Relaxed structures: amorphous Si50La40Ge10 oxide

A learned potential made each cell by melting and quenching, and DFT then relaxed it at 0 K.

A cell of the glass, with its volume free (Ge4La14O65Si18), relaxed in r2SCAN+rVV10:
101
Lattice="11.4279 0 0 0 11.4279 0 0 0 11.4279" pbc="T T T"
Ge 3.687 11.331 0.146
O 11.235 4.25 0.167
Si 0.26 5.745 0.494
Si 3.379 5.234 0.695
O 0.954 9.372 0.748
O 1.853 5.755 0.792
O 3.89 9.644 0.76
O 9.864 11.345 0.804
O 3.569 3.683 1.004
Ge 8.579 0.997 1.137
La 5.574 2.57 1.094
O 3.084 0.916 1.451
La 0.49 2.344 1.622
O 9.319 2.543 1.682
O 4.22 6.146 1.799
O 10.904 6.481 1.757
La 5.925 8.264 1.833
La 10.25 9.264 2.044
O 7.296 0.675 2.23
O 7.918 9.116 2.413
O 0.166 0.246 2.887
O 8.967 5.057 2.906
Si 3.257 1.251 3.067
O 6.831 3.379 3.058
Ge 8.547 3.377 3.053
Si 10.482 5.606 3.079
O 0.079 4.384 3.252
O 4.77 1.635 3.355
O 2.166 2.391 3.377
Si 4.075 6.132 3.462
O 5.258 9.828 3.458
O 5.163 7.234 3.877
O 2.682 11.331 3.86
O 4.181 4.624 4.013
O 2.625 6.676 3.954
La 7.296 10.549 4.071
Si 1.053 11.425 4.169
O 10.411 6.715 4.263
O 9.343 2.528 4.388
O 9.627 9.807 4.497
La 3.441 8.992 4.57
La 1.883 4.403 4.798
O 0.802 9.893 4.782
La 5.559 3.123 5.136
O 0.857 1.02 5.427
Si 10.772 9.667 5.602
O 8.163 0.73 5.949
Si 8.939 2.201 5.929
Si 10.712 6.681 5.869
O 0.65 5.893 6.144
O 10.864 8.235 6.328
O 3.232 3.196 6.403
O 7.818 3.185 6.464
O 4.086 10.213 6.496
O 5.612 1.078 6.639
O 5.944 5.005 6.593
O 9.426 6.102 6.719
Si 0.051 0.842 6.832
O 10.333 2.056 6.806
O 10.734 10.818 6.767
Si 6.982 0.318 7.06
O 7.049 10.16 7.133
O 5.26 7.697 7.173
O 2.758 8.213 7.197
Si 5.191 6.084 7.467
Si 4.141 8.95 7.536
O 3.678 5.497 7.702
Si 3.288 3.843 7.901
O 1.014 0.971 8.109
La 3.797 0.579 8.246
Si 9.582 5.752 8.321
O 7.258 1.078 8.515
La 1.587 6.711 8.526
La 6.809 3.53 8.625
O 11.103 5.379 8.58
O 4.425 2.962 8.658
O 1.902 3.989 8.675
O 8.784 4.494 8.896
O 5.98 5.98 8.927
O 4.708 9.621 8.896
La 6.997 8.693 9.088
O 9.2 7.152 9.167
O 11.374 8.757 9.185
O 9.705 1.016 9.408
La 11.25 3.103 9.395
Si 8.207 0.583 9.774
O 7.907 10.471 10.027
Si 10.387 7.896 10.119
O 2.714 7.802 10.22
La 11.345 10.955 10.247
O 2.465 10.769 10.377
Si 5.694 5.827 10.572
O 4.824 0.842 10.704
O 4.077 5.65 10.712
O 11.408 6.752 10.704
O 0.624 1.618 10.965
O 6.342 4.406 11.002
O 7.714 1.528 11.052
O 6.277 7.238 11.094
O 9.672 8.706 11.275
Ge 2.381 9.066 11.256

A cell of the glass, with its volume free (Ge3La14O63Si18), relaxed in r2SCAN+rVV10:
98
Lattice="11.1827 0 0 0 11.1827 0 0 0 11.1827" pbc="T T T"
O 2.18 6.932 0.035
O 9.728 8.839 0.044
O 1.345 2.143 0.2
Si 9.258 7.285 0.157
O 3.075 10.838 0.231
O 10.694 6.485 0.264
Ge 4.707 0.373 0.463
Si 9.499 2.443 0.527
O 6.537 0.901 0.656
Ge 6.61 2.608 0.706
La 7.926 10.121 0.918
O 8.212 3.276 1.007
La 6.437 5.482 1.429
O 8.283 7.18 1.413
O 3.916 5.349 1.533
Si 3.003 6.67 1.457
O 3.979 8.031 1.518
Si 0.792 1.517 1.636
La 0.482 8.791 1.683
O 0.765 11.099 1.71
O 10.485 2.162 1.756
O 4.535 0.561 2.201
O 5.822 3.154 2.162
O 6.287 9.401 2.461
O 1.84 6.787 2.569
O 8.548 0.448 2.678
Si 5.101 8.323 2.666
O 1.777 2.006 2.808
La 3.567 3.435 3
O 5.854 6.951 3.079
O 9.53 9.29 3.072
O 8.096 5.166 3.227
La 2.679 10.953 3.431
O 1.322 9.132 3.737
La 6.39 1.082 3.829
Si 9.313 10.745 3.822
O 4.154 8.754 3.948
La 7.964 7.523 3.953
O 10.687 0.156 4.514
O 4.467 1.915 4.622
Si 8.47 4.338 4.565
O 3.075 5.035 4.578
O 9.973 3.841 4.848
La 1.855 7.281 4.977
O 8.172 10.629 4.991
O 7.395 3.199 5.065
Si 4.825 8.92 5.478
O 5.088 10.549 5.526
O 2.017 0.015 5.605
O 8.22 5.697 5.636
O 6.32 8.285 5.574
O 10.825 6.448 5.877
Si 0.417 11.106 5.856
Si 3.29 4.53 6.122
O 2.568 3.087 6.344
O 3.74 8.172 6.408
La 0.235 4.03 6.576
O 4.767 4.762 6.71
Si 9.402 6.303 6.683
La 3.905 1.119 6.773
O 0.257 1.297 6.841
O 11.143 9.86 6.751
O 2.285 5.585 6.931
La 7.398 9.867 7.014
O 8.883 7.784 7.137
La 7.12 3.826 7.427
O 9.511 5.025 7.687
O 5.46 10.739 8.203
O 8.431 1.831 8.329
O 5.281 2.455 8.288
Si 0.713 1.115 8.393
O 6.542 5.901 8.364
La 4 6.327 8.419
O 2.087 0.249 8.662
La 10.532 8.83 8.718
O 0.945 2.672 8.844
O 6.304 8.426 8.905
O 0.629 6.881 9.043
O 10.68 0.437 9.188
O 8.464 10.402 9.154
Si 9.034 0.735 9.299
O 3.694 9.08 9.289
Si 5.253 9.634 9.328
O 3.86 4.344 9.548
Si 6.866 6.956 9.51
Si 4.801 3.076 9.703
O 8.462 7.003 9.931
Ge 2.429 10.159 9.96
Si 0.703 3.224 10.369
O 0.989 9.37 10.358
O 6.222 3.598 10.485
O 1.251 4.699 10.512
Si 0.865 6.267 10.482
O 10.278 3.292 10.575
O 4.323 1.904 10.762
O 5.907 6.734 10.76
O 5.581 10.119 10.847
O 8.985 1.076 10.944

A cell of the glass, with its volume free (Ge4La14O63Si17), relaxed in r2SCAN+rVV10:
98
Lattice="11.2341 0 0 0 11.2341 0 0 0 11.2341" pbc="T T T"
Ge 2.25 10.777 0.157
O 10.367 0.81 0.354
O 5.196 2.851 0.432
O 9.303 7.836 0.634
O 10.937 5.358 0.675
Si 6.721 2.467 0.825
O 7.1 0.889 1.069
Si 0.267 3.902 1.19
La 8.556 5.1 1.51
O 5.942 7.487 1.464
La 5.781 10.327 1.58
O 1.982 0.329 1.718
O 3.57 5.981 1.701
O 10.168 3.242 1.853
O 7.321 3.175 2.141
O 0.233 7.982 2.061
O 1.533 4.141 2.182
Si 9.894 8.354 2.186
La 3.822 3.567 2.252
Si 4.919 6.499 2.448
O 4.406 1.222 2.511
O 9.43 9.849 2.468
La 9.447 1.084 2.573
Si 3.15 0.298 2.877
O 5.688 5.166 2.918
O 9.147 7.099 2.969
O 3.71 10.033 3.03
La 1.712 6.543 3.297
O 4.358 7.42 3.635
O 8.628 4.878 3.817
O 6.449 10.416 3.809
O 2.421 0.926 4.222
O 10.892 1.441 4.387
O 7.725 1.454 4.407
La 6.821 3.703 4.6
Ge 9.561 6.206 4.569
O 11.195 5.578 4.733
O 0.658 10.296 4.81
Si 7.234 0.038 4.922
Si 0.95 0.668 4.915
O 4.3 3.226 4.858
O 2.798 5.419 4.983
La 4.807 9.089 4.951
O 9.997 7.971 5.16
O 6.99 8.122 5.378
O 8.607 10.521 5.431
Si 3.956 4.594 5.731
O 1.482 7.619 5.682
Ge 8.563 8.784 5.678
O 5.385 5.31 6.026
Ge 1.029 9.205 6.107
O 6.161 0.068 6.228
O 8.686 5.962 6.217
O 1.185 1.188 6.444
O 8.382 3.338 6.379
O 2.723 9.766 6.509
La 3.435 1.79 6.766
La 10.074 1.848 6.872
La 1.043 5.622 6.886
O 3.124 4.032 7.063
Si 8.839 4.648 7.221
O 5.86 2.363 7.346
O 5.01 8.765 7.348
La 6.575 6.865 7.436
O 11.123 9.598 7.428
O 10.408 4.304 7.531
O 8.663 8.533 7.468
Si 6.564 0.951 7.593
O 8.139 0.841 7.836
Si 3.575 9.271 7.838
Si 10.126 8.541 8.209
O 7.734 4.972 8.368
O 10.931 7.184 8.483
O 2.858 8.029 8.585
O 3.597 10.702 8.587
O 4.691 5.931 8.672
O 5.97 0.351 9.069
O 10.529 1.651 9.179
O 3.906 1.966 9.174
La 5.656 3.825 9.407
Si 3.615 6.83 9.482
Si 4.379 0.501 9.573
O 9.601 9.129 9.685
O 2.358 6.027 10.04
O 1.448 0.568 10.234
La 8.478 0.629 10.19
O 7.279 7.583 10.186
Si 0.169 1.544 10.547
O 4.634 7.626 10.52
O 7.567 2.799 10.681
Si 8.427 8.617 10.746
La 0.61 7.281 10.858
O 6.302 5.413 11.147
Si 6.009 6.97 11.108
O 4.073 11.129 11.067
O 0.727 2.946 11.158
O 1.949 9.129 11.192
O 7.598 9.875 11.23

A cell of the glass, with its volume free (Ge4La14O63Si17), relaxed in r2SCAN+rVV10:
98
Lattice="11.2565 0 0 0 11.2565 0 0 0 11.2565" pbc="T T T"
La 10.261 0.17 0.008
O 4.78 2.843 0.089
O 1.097 10.002 0.153
Ge 7.621 6.657 0.369
O 8.634 8.104 0.52
O 4.072 6.127 0.655
Si 2.239 11.017 0.651
O 7.624 10.569 0.771
O 1.36 1.112 0.922
Si 10.764 3.278 1.02
O 0.886 4.137 1.05
O 9.583 4.42 0.976
O 7.51 1.925 1.084
Ge 3.45 7.666 1.356
Si 8.368 9.307 1.587
O 5.433 11.237 1.697
Si 6.983 0.586 1.759
O 7.186 5.761 1.754
La 0.072 6.224 1.929
O 9.747 9.996 2.053
O 4.626 8.761 2.21
O 2.846 10.69 2.168
O 10.524 2.304 2.305
O 2.158 7.266 2.405
Si 4.392 10.364 2.642
O 3.116 2.829 2.683
La 8.052 3.57 2.688
O 7.446 8.847 2.795
O 7.491 0.585 3.321
La 1.38 1.449 3.339
O 5.823 2.922 3.265
O 9.545 6.417 3.389
Si 4.309 3.528 3.559
O 4.344 5.16 3.66
La 6.555 6.817 3.947
O 0.83 5.16 4.073
O 4.549 10.831 4.159
La 8.891 10.187 4.399
O 0.027 10.699 4.694
La 2.798 6.565 4.803
O 11.041 8.033 4.835
O 7.585 4.672 4.927
Si 9.681 7.086 4.857
O 4.835 7.666 5.031
O 4.106 2.868 5.09
O 10.002 3.698 5.052
O 8.405 8.037 5.136
O 2.194 9.107 5.112
La 5.857 1.372 5.162
Si 0.329 4.126 5.204
O 1.167 2.741 5.251
Si 0.645 9.366 5.37
O 6.776 10.307 5.817
Si 8.859 4.548 5.931
O 9.64 5.998 6.063
La 4.317 9.495 6.26
O 0.727 4.847 6.662
O 3.484 5.296 6.856
O 4.291 0.8 7.039
O 0.273 9.362 7.015
La 2.857 2.945 7.097
O 9.02 10.263 7.129
O 2.986 7.819 7.297
Si 7.381 10.47 7.306
O 8.659 3.847 7.352
O 7.166 0.877 7.472
Si 3.25 6.398 7.979
Si 10.206 9.536 7.978
Si 0.733 5.003 8.293
O 9.68 8.053 8.433
O 6.697 9.67 8.491
O 1.766 6.205 8.743
O 3.75 9.936 8.701
Ge 3.872 0.435 8.769
O 2.45 1.38 8.941
O 1.201 3.636 8.92
O 10.528 5.437 8.85
Si 6.973 1.302 9.048
O 4.089 3.693 9.037
O 6.641 2.9 9.213
O 4.312 6.626 9.197
O 10.768 10.269 9.278
La 1.677 8.831 9.467
O 5.548 0.668 9.557
La 8.982 3.61 9.589
Ge 10.012 6.911 9.709
O 8.385 1.079 9.751
Si 5.333 3.521 10.03
O 8.515 6.067 10.215
O 5.992 4.993 10.403
Si 5.017 6.268 10.593
La 5.428 9.767 10.586
O 11.25 7.316 10.826
O 3.484 0.028 10.932
O 10.614 2.445 10.876
O 6.139 7.433 10.943
La 2.524 2.884 10.954
O 3.36 8.514 11.095
